Relaxed crystal structures

UN2 (Pnma), relaxed in r2SCAN:
{"group": "Pnma", "cell": {"a": 5.861, "b": 3.591, "c": 6.704}, "sites": [["U", "4c", 0.2537, 0.25, 0.0865], ["N", "4c", 0.3686, 0.25, 0.4214], ["N", "4c", 0.008, 0.75, 0.3517]]}

U2VN4 (I4/mmm), relaxed in r2SCAN:
{"group": "I4/mmm", "cell": {"a": 3.834, "c": 11.759}, "sites": [["U", "4e", 0, 0, 0.3528], ["V", "2a", 0, 0, 0], ["N", "4c", 0, 0.5, 0], ["N", "4d", 0, 0.5, 0.25]]}

U2VN4 (I4/mmm), no spin, relaxed in r2SCAN:
{"group": "I4/mmm", "cell": {"a": 3.8, "c": 11.725}, "sites": [["U", "4e", 0, 0, 0.3536], ["V", "2a", 0, 0, 0], ["N", "4c", 0, 0.5, 0], ["N", "4d", 0, 0.5, 0.25]]}
